Relaxed surfaces of Sm3Ga5O12 (Ia-3d)

Miller indices refer to the conventional cell with roughly a = 12.4 Å. A slab's termination, or an adsorbate's site, needn't be the most stable one. Unless it was free, the lattice is the bulk crystal's, which may come from another functional.

A (100) slab (40 Ga, 96 O and 24 Sm atoms), relaxed in r2SCAN with the first 68 atoms held:
160
Lattice="12.4278 0 0 0 12.4278 0 0 0 27.8878" pbc="T T F"
O 3.471 1.256 11.728
O 8.957 4.958 11.728
O 2.743 7.47 11.728
O 9.685 11.172 11.728
O 7.47 2.444 12.027
O 4.958 3.77 12.027
O 11.172 8.658 12.027
O 1.256 9.984 12.027
Sm 1.553 0 12.39
Ga 4.66 0 12.39
Sm 7.767 0 12.39
Ga 10.874 0 12.39
Ga 3.107 3.107 12.39
Ga 9.321 3.107 12.39
Ga 1.553 6.214 12.39
Sm 4.66 6.214 12.39
Ga 7.767 6.214 12.39
Sm 10.874 6.214 12.39
Ga 3.107 9.321 12.39
Ga 9.321 9.321 12.39
O 1.256 2.444 12.754
O 11.172 3.77 12.754
O 4.958 8.658 12.754
O 7.47 9.984 12.754
O 9.685 1.256 13.053
O 2.743 4.958 13.053
O 8.957 7.47 13.053
O 3.471 11.172 13.053
O 5.85 0.663 13.647
O 6.578 5.551 13.647
O 0.364 6.877 13.647
O 12.064 11.765 13.647
Ga 0 3.107 13.944
Sm 6.214 3.107 13.944
Sm 0 9.321 13.944
Ga 6.214 9.321 13.944
O 3.77 2.743 14.241
O 8.658 3.471 14.241
O 2.444 8.957 14.241
O 9.984 9.685 14.241
O 1.851 0.364 14.835
O 10.577 5.85 14.835
O 4.363 6.578 14.835
O 8.065 12.064 14.835
O 11.765 1.851 15.134
O 0.663 4.363 15.134
O 6.877 8.065 15.134
O 5.551 10.577 15.134
Ga 0 0 15.497
Ga 6.214 0 15.497
Ga 3.107 1.553 15.497
Sm 9.321 1.553 15.497
Sm 3.107 4.66 15.497
Ga 9.321 4.66 15.497
Ga 0 6.214 15.497
Ga 6.214 6.214 15.497
Ga 3.107 7.767 15.497
Sm 9.321 7.767 15.497
Sm 3.107 10.874 15.497
Ga 9.321 10.874 15.497
O 6.877 1.851 15.861
O 5.551 4.363 15.861
O 11.765 8.065 15.861
O 0.663 10.577 15.861
O 4.363 0.364 16.16
O 8.065 5.85 16.16
O 1.851 6.578 16.16
O 10.577 12.064 16.16
O 10.442 2.832 7.775
O 1.986 3.382 7.775
Ga 0 3.107 7.927
Sm 0 9.321 7.878
O 10.197 8.974 8.089
O 2.23 9.668 8.089
O 10.745 0.074 8.587
O 1.683 6.14 8.587
O 8.096 6.536 8.668
O 4.332 12.105 8.668
Ga 9.752 1.58 9.018
O 0.539 1.709 8.986
O 11.889 4.504 8.986
Ga 2.676 4.634 9.018
O 5.437 7.83 9.042
O 6.991 10.812 9.042
Ga 9.322 7.784 9.208
Ga 3.106 10.858 9.208
Sm 3.105 1.579 9.283
Sm 9.323 4.635 9.283
Sm 3.204 7.749 9.282
Sm 9.224 10.893 9.282
Ga 6.129 0.025 9.385
Ga 6.299 6.189 9.385
Ga 12.387 0.011 9.493
O 8.219 0.643 9.539
O 4.209 5.571 9.539
Ga 0.041 6.203 9.493
O 5.469 1.813 9.622
O 6.959 4.401 9.622
O 0.461 8.065 9.621
O 11.967 10.577 9.621
O 10.574 6.538 9.895
O 1.854 12.103 9.895
O 10.031 2.748 10.513
O 2.397 3.466 10.513
O 8.677 8.943 10.524
O 3.751 9.699 10.524
Sm 6.214 9.321 10.617
Ga 6.214 3.107 10.707
Sm 0 3.107 10.9
Ga 0 9.321 10.886
O 12.065 0.688 11.216
O 0.363 5.526 11.216
O 6.549 6.842 11.187
O 5.879 11.8 11.187
O 2.442 2.755 16.672
O 9.986 3.459 16.672
O 3.875 8.983 16.71
O 8.553 9.659 16.71
Ga 6.214 3.107 17.03
Sm 6.214 9.321 16.964
Ga 0 9.321 17.126
O 0.436 0.634 17.321
Sm 0 3.107 17.268
O 11.992 5.58 17.321
O 5.903 6.933 17.346
O 6.525 11.709 17.346
O 8.879 1.199 17.935
O 3.549 5.015 17.935
O 9.587 7.526 18.101
O 1.332 8.615 18.134
O 11.096 10.026 18.134
O 2.84 11.116 18.101
O 4.922 2.62 18.32
O 7.506 3.594 18.32
Ga 2.943 3.136 18.438
Ga 9.485 3.078 18.438
Ga 3.017 9.231 18.42
Ga 9.411 9.41 18.42
Sm 4.662 0.142 18.549
Sm 7.766 6.072 18.549
Ga 4.691 6.253 18.63
Ga 7.737 12.389 18.63
Ga 1.545 0.044 18.743
Ga 10.883 6.17 18.743
Sm 1.44 6.27 18.66
Sm 10.988 12.371 18.66
O 11.053 2.283 18.901
O 1.375 3.931 18.901
O 2.844 1.337 19.139
O 9.584 4.877 19.139
O 3.678 7.675 19.272
O 8.75 10.967 19.272
O 7.465 8.328 19.452
O 4.963 10.314 19.452
O 6.556 0.863 19.781
O 5.872 5.351 19.781
O 12.124 6.654 19.895
O 0.304 11.988 19.895
Sm 6.214 3.107 20.028
Ga 6.214 9.321 20.036

A (110) slab (40 Ga, 96 O and 24 Sm atoms), relaxed in r2SCAN:
160
Lattice="10.7628 0 0 -3.5876 10.1473 0 0 0 33.0356" pbc="T T F"
O 0.353 0.197 8.036
O 4.384 6.254 8.142
Ga 5.124 7.837 8.14
O 7.607 4.773 8.179
O 1.371 9.445 8.231
O 4.496 9.544 8.196
O 3.371 2.445 8.557
Ga 9.586 0.555 8.794
O -1.287 8.539 8.842
Ga 6.378 0.165 8.88
O 9.027 2.251 8.948
Sm -1.175 4.488 8.879
Sm 2.813 4.733 8.911
Ga 0.463 8.225 9.187
Sm 2.034 0.744 9.253
O 6.301 1.969 9.336
O 1.004 3.514 9.307
O 0.72 6.353 9.25
O 6.386 7.595 9.457
Sm 6.35 5.213 9.799
Ga 4.598 2.31 9.902
Ga -2.546 7.791 9.945
O 4.377 4.088 10.446
O 8.525 6.024 10.459
O 5.85 10.135 10.63
O 3.058 9.868 10.651
O 2.883 6.23 10.926
Sm 8.119 1.915 11.022
Ga 0.704 3.22 11.081
O -1.051 3.718 11.148
Ga 1.103 6.56 11.119
O 0.713 8.412 11.149
O 4.016 1.097 11.174
Sm 4.495 8.23 11.182
O 1.077 1.433 11.332
O -2.358 8.9 11.37
O 7.221 3.974 11.85
O 5.291 6.167 11.983
Ga 1.75 10.062 12.042
Ga 7.143 10.131 12.129
Ga 3.727 4.983 12.158
Ga 8.881 5.088 12.185
O 1.923 3.944 12.281
O -0.08 6.062 12.409
O 6.568 1.335 12.815
O 5.894 8.727 12.927
O 9.495 1.301 12.987
O 3.005 8.724 12.982
Sm 2.658 1.816 13.116
Sm -0.889 8.216 13.104
Ga 6.265 3.119 13.192
O 4.46 3.535 13.196
O 8.08 6.513 13.228
Ga 6.287 6.954 13.3
O 0.538 10.099 13.606
O -2.348 10.073 13.689
O -1.355 4.259 13.94
O 3.113 5.783 13.898
Ga 9.849 2.507 14.339
Sm 4.437 10.128 14.323
Sm 0.894 5.012 14.365
Ga 2.698 7.53 14.363
O 0.883 2.681 14.742
O 0.914 7.355 14.771
O 6.694 3.632 14.926
O 5.842 6.397 14.998
Ga 4.466 0.55 15.354
O 3.432 2.083 15.395
Sm 4.474 4.366 15.432
O -1.638 7.928 15.415
Ga -2.683 9.456 15.396
Sm 8.082 5.668 15.453
O 8.823 1.761 15.682
O 3.722 8.294 15.698
O 6.25 0.845 15.765
O 6.279 9.191 15.787
O 2.279 4.401 16.341
O -0.474 5.622 16.322
Ga 1.796 2.472 16.515
Ga 7.166 2.494 16.498
Ga 0.002 7.546 16.52
Ga 5.373 7.568 16.538
O 1.32 0.549 16.714
O 0.485 9.474 16.695
O 8.073 4.117 17.248
O 5.516 3.22 17.337
O 4.457 5.919 17.27
O 7.029 6.835 17.353
Sm 9.876 0.595 17.582
O 0.156 2.855 17.62
Ga -0.889 4.382 17.639
O 1.638 7.157 17.64
Sm 2.68 9.439 17.603
Ga 2.672 5.624 17.682
O 7.636 1.323 18.038
O 4.9 8.706 18.11
O 2.708 2.281 18.265
O -0.911 7.754 18.294
Ga 4.492 2.457 18.673
Sm 6.231 5.055 18.712
Ga 8.055 7.581 18.696
Sm -0.9 10.085 18.671
O 4.907 0.709 19.138
O -3.149 9.333 19.096
O -0.554 4.999 19.346
O 2.332 5.025 19.43
Ga 8.081 1.881 19.736
O 9.874 1.439 19.807
Ga 4.472 8.193 19.844
O 2.666 8.609 19.84
Sm 0.905 3.143 19.931
Sm 0.864 6.89 19.92
O 7.701 6.375 20.049
O 4.799 3.65 20.054
O 7.687 3.653 20.109
O 4.774 6.408 20.221
O 1.714 0.988 20.627
O 0.129 9.018 20.755
Ga 10.674 0.014 20.851
Ga 8.936 5.057 20.907
Ga 1.933 10.057 20.878
Ga 3.544 4.989 20.994
O 7.085 1.094 21.052
O 5.427 9.048 21.186
O -0.564 3.826 21.666
O -0.717 6.507 21.704
Ga 2.896 1.486 21.916
Sm 6.288 3.156 21.854
O 2.507 3.339 21.887
O 2.222 6.171 21.862
O -2.845 8.792 21.888
Sm 6.325 6.989 22.014
Ga -1.09 8.293 21.955
O 4.677 1.156 22.11
O 4.852 4.795 22.385
O 7.644 5.062 22.406
O 10.319 0.951 22.577
O 2.583 9.161 22.589
Ga -0.752 2.717 23.091
Ga 2.805 7.383 23.133
Sm 8.144 0.139 23.237
O 8.18 2.521 23.579
O 4.507 7.043 23.7
O -0.79 8.588 23.728
O 2.514 1.28 23.785
Ga 2.257 3.152 23.849
Sm 0.24 5.818 23.783
O 7.233 7.324 24.087
Sm 1.019 9.807 24.125
O 0.507 3.466 24.194
Ga 4.584 5.238 24.156
Ga 7.792 5.629 24.242
Sm -2.968 9.562 24.156
O 1.577 7.519 24.479
O 3.164 4.372 24.805
O 6.29 4.471 24.84
O 6.178 1.18 24.893
Ga 6.918 2.763 24.895
O 5.813 9.847 24.856
O -1.441 5.271 25

A (100) slab (40 Ga, 96 O and 24 Sm atoms), relaxed in r2SCAN with the first 64 atoms held:
160
Lattice="12.4278 0 0 0 12.4278 0 0 0 27.5906" pbc="T T F"
O 8.957 1.256 11.728
O 3.471 4.958 11.728
O 9.685 7.47 11.728
O 2.743 11.172 11.728
O 4.958 2.444 12.027
O 7.47 3.77 12.027
O 1.256 8.658 12.027
O 11.172 9.984 12.027
Ga 1.553 0 12.39
Sm 4.66 0 12.39
Ga 7.767 0 12.39
Sm 10.874 0 12.39
Ga 3.107 3.107 12.39
Ga 9.321 3.107 12.39
Sm 1.553 6.214 12.39
Ga 4.66 6.214 12.39
Sm 7.767 6.214 12.39
Ga 10.874 6.214 12.39
Ga 3.107 9.321 12.39
Ga 9.321 9.321 12.39
O 11.172 2.444 12.754
O 1.256 3.77 12.754
O 7.47 8.658 12.754
O 4.958 9.984 12.754
O 2.743 1.256 13.053
O 9.685 4.958 13.053
O 3.471 7.47 13.053
O 8.957 11.172 13.053
O 6.578 0.663 13.647
O 5.85 5.551 13.647
O 12.064 6.877 13.647
O 0.364 11.765 13.647
Ga 0 3.107 13.944
Sm 6.214 3.107 13.944
Sm 0 9.321 13.944
Ga 6.214 9.321 13.944
O 8.658 2.743 14.241
O 3.77 3.471 14.241
O 9.984 8.957 14.241
O 2.444 9.685 14.241
O 10.577 0.364 14.835
O 1.851 5.85 14.835
O 8.065 6.578 14.835
O 4.363 12.064 14.835
O 0.663 1.851 15.134
O 11.765 4.363 15.134
O 5.551 8.065 15.134
O 6.877 10.577 15.134
Ga 0 0 15.497
Ga 6.214 0 15.497
Sm 3.107 1.553 15.497
Ga 9.321 1.553 15.497
Ga 3.107 4.66 15.497
Sm 9.321 4.66 15.497
Ga 0 6.214 15.497
Ga 6.214 6.214 15.497
Sm 3.107 7.767 15.497
Ga 9.321 7.767 15.497
Ga 3.107 10.874 15.497
Sm 9.321 10.874 15.497
O 5.551 1.851 15.861
O 6.877 4.363 15.861
O 0.663 8.065 15.861
O 11.765 10.577 15.861
Ga 0 3.107 7.436
Ga 6.214 9.321 7.436
Sm 6.214 3.107 7.875
Sm 0 9.321 7.875
O 3.967 2.765 8.06
O 8.461 3.449 8.06
O 2.247 8.979 8.06
O 10.181 9.663 8.06
O 1.82 0.32 8.658
O 10.608 5.894 8.658
O 4.394 6.534 8.658
O 8.034 12.108 8.658
O 11.715 1.849 8.843
O 0.713 4.365 8.843
O 6.927 8.063 8.843
O 5.501 10.579 8.843
Ga 3.122 1.554 9.191
Ga 9.306 4.66 9.191
Ga 3.092 7.768 9.191
Ga 9.336 10.873 9.191
Ga 0.057 0.182 9.412
Sm 9.284 1.583 9.371
Sm 3.144 4.631 9.371
Ga 12.371 6.032 9.412
Ga 6.157 6.396 9.412
Sm 9.358 7.797 9.371
Sm 3.07 10.845 9.371
Ga 6.271 12.246 9.412
O 6.727 1.798 9.558
O 5.701 4.415 9.558
O 11.915 8.012 9.558
O 0.513 10.629 9.558
O 4.388 0.325 9.797
O 8.04 5.889 9.797
O 1.826 6.539 9.797
O 10.602 12.103 9.797
O 2.458 2.716 10.49
O 9.97 3.498 10.49
O 3.756 8.93 10.49
O 8.671 9.712 10.49
Sm 0 3.107 10.845
Sm 6.214 9.321 10.845
Ga 6.214 3.107 10.876
Ga 0 9.321 10.876
O 0.371 0.718 11.161
O 12.057 5.496 11.161
O 5.843 6.932 11.161
O 6.584 11.71 11.161
O 8.072 0.356 16.088
O 4.356 5.858 16.088
O 10.569 6.57 16.088
O 1.858 12.072 16.088
O 10.052 2.753 16.631
O 2.376 3.46 16.631
O 8.59 8.967 16.631
O 3.838 9.674 16.631
Ga 6.214 3.107 17.157
Ga 0 9.321 17.157
O 12.077 0.661 17.288
Sm 0 3.107 17.264
O 0.351 5.553 17.288
O 6.565 6.875 17.288
Sm 6.214 9.321 17.264
O 5.863 11.767 17.288
O 3.535 1.253 17.895
O 8.893 4.961 17.895
O 2.679 7.467 17.895
O 9.749 11.175 17.895
O 7.578 2.432 18.129
O 4.85 3.782 18.129
O 11.064 8.646 18.129
O 1.364 9.996 18.129
Ga 9.343 3.044 18.412
Ga 3.084 3.17 18.412
Ga 9.298 9.258 18.412
Ga 3.129 9.384 18.412
Ga 10.906 0.041 18.624
Sm 7.756 0.081 18.634
Sm 4.672 6.133 18.634
Ga 1.521 6.173 18.624
Ga 7.735 6.255 18.624
Sm 10.886 6.295 18.634
Sm 1.542 12.347 18.634
Ga 4.693 12.387 18.624
O 1.475 2.299 18.875
O 10.952 3.915 18.875
O 4.738 8.513 18.875
O 7.689 10.129 18.875
O 9.669 1.296 19.116
O 2.759 4.918 19.116
O 8.973 7.51 19.116
O 3.455 11.132 19.116
O 5.921 0.482 19.828
O 6.507 5.732 19.828
O 0.293 6.695 19.828
O 12.135 11.946 19.828
